Relaxed surfaces of TaBP2O9 (P2/c)

Miller indices refer to the conventional cell with roughly a = 9.5 Å, b = 3.9 Å, c = 9.3 Å, beta = 124.9°. A slab's termination, or an adsorbate's site, needn't be the most stable one. Unless it was free, the lattice is the bulk crystal's, which may come from another functional.

A (110) slab (8 B, 72 O, 16 P and 8 Ta atoms), relaxed in r2SCAN:
104
Lattice="9.7208 0 0 -4.2317 8.8457 0 0 0 30.1304" pbc="T T F"
O 0.881 1.565 7.031
O 3.349 7.927 7.313
O 3.822 2.371 7.542
O 5.856 1.028 8.419
P 0.388 1.813 8.363
P 4.72 2.032 8.625
O 8.67 1.407 8.737
O 0.43 3.388 8.766
Ta 3.173 8.727 8.809
O 5.512 3.355 9.155
O 1.262 1.131 9.534
O 4.665 7.669 9.734
O 0.338 5.508 9.807
O 2.027 7.278 9.811
O 3.959 1.46 9.906
B 0.533 4.15 9.854
B 5.223 4.317 10.032
O 5.867 5.529 10.035
Ta 2.581 0.333 10.61
P 0.888 6.754 10.61
P 5.49 6.917 10.709
O -0.293 7.717 10.692
O 7.233 0.605 10.968
O -2.9 7.607 10.972
O 0.83 3.614 11.108
O 4.313 4.079 11.073
O 4.694 6.668 12.027
O -1.306 2.847 12.052
O 1.322 6.341 12.059
O 2.417 1.12 12.208
O 5.693 2.433 12.308
P -0.075 3.653 12.377
P 4.869 3.683 12.474
Ta 7.297 1.274 12.585
O -0.555 5.089 12.703
O 5.792 4.819 12.991
B 0.374 6.134 13.195
O 8.907 0.334 13.285
O 3.642 3.432 13.327
B 5.233 6.166 13.303
O 0.783 3.037 13.468
O 1.904 8.793 13.479
O -0.197 7.444 13.559
O 6.134 7.205 13.839
Ta 2.416 2.041 14.095
P 0.666 8.51 14.305
O 4.014 0.9 14.434
O 4.293 5.928 14.43
P 5.523 8.536 14.373
O 7.302 2.301 14.452
O 0.883 5.618 14.504
O 1.233 0.571 14.699
O -1.233 4.582 15.432
O 4.606 8.381 15.626
O 2.419 2.852 15.679
O 5.707 4.253 15.696
O 1.196 8.071 15.701
P -0.034 5.462 15.757
P 4.823 5.489 15.826
Ta 7.305 3.112 16.035
O -0.645 6.794 16.291
O 5.686 6.554 16.571
O -0.783 2.116 16.662
O 3.586 5.206 16.651
O 6.079 1.721 16.804
O 0.814 4.819 16.845
B 0.256 7.833 16.827
B 5.115 7.864 16.936
O 3.929 0.334 17.14
O 0.555 0.064 17.428
Ta 2.423 3.879 17.545
P 4.852 1.47 17.656
P 0.075 1.5 17.754
O 4.028 2.72 17.822
O 7.304 4.032 17.922
O 1.306 2.305 18.079
O 0.796 7.33 18.103
O 4.167 7.657 18.071
O 8.89 1.539 19.023
O 5.407 1.074 19.058
O 2.488 4.548 19.162
O -1.332 6.392 19.158
O 5.782 6.281 19.438
P -0.001 7.081 19.422
Ta 7.14 4.82 19.52
P 4.601 7.245 19.52
B 4.498 0.836 20.098
O -0.378 8.47 20.096
O 5.762 3.693 20.224
B 9.188 1.003 20.276
O 3.462 6.721 20.319
O 5.151 8.49 20.323
O 0.824 6.329 20.396
O -1.262 4.021 20.597
O 4.209 1.798 20.975
Ta 2.316 5.271 21.321
O -0.43 1.765 21.365
O 1.051 3.746 21.393
P 5.001 3.121 21.505
O 3.865 4.125 21.712
P -0.388 3.34 21.768
O 5.899 2.782 22.588
O 2.14 6.072 22.817
O -0.881 3.588 23.099
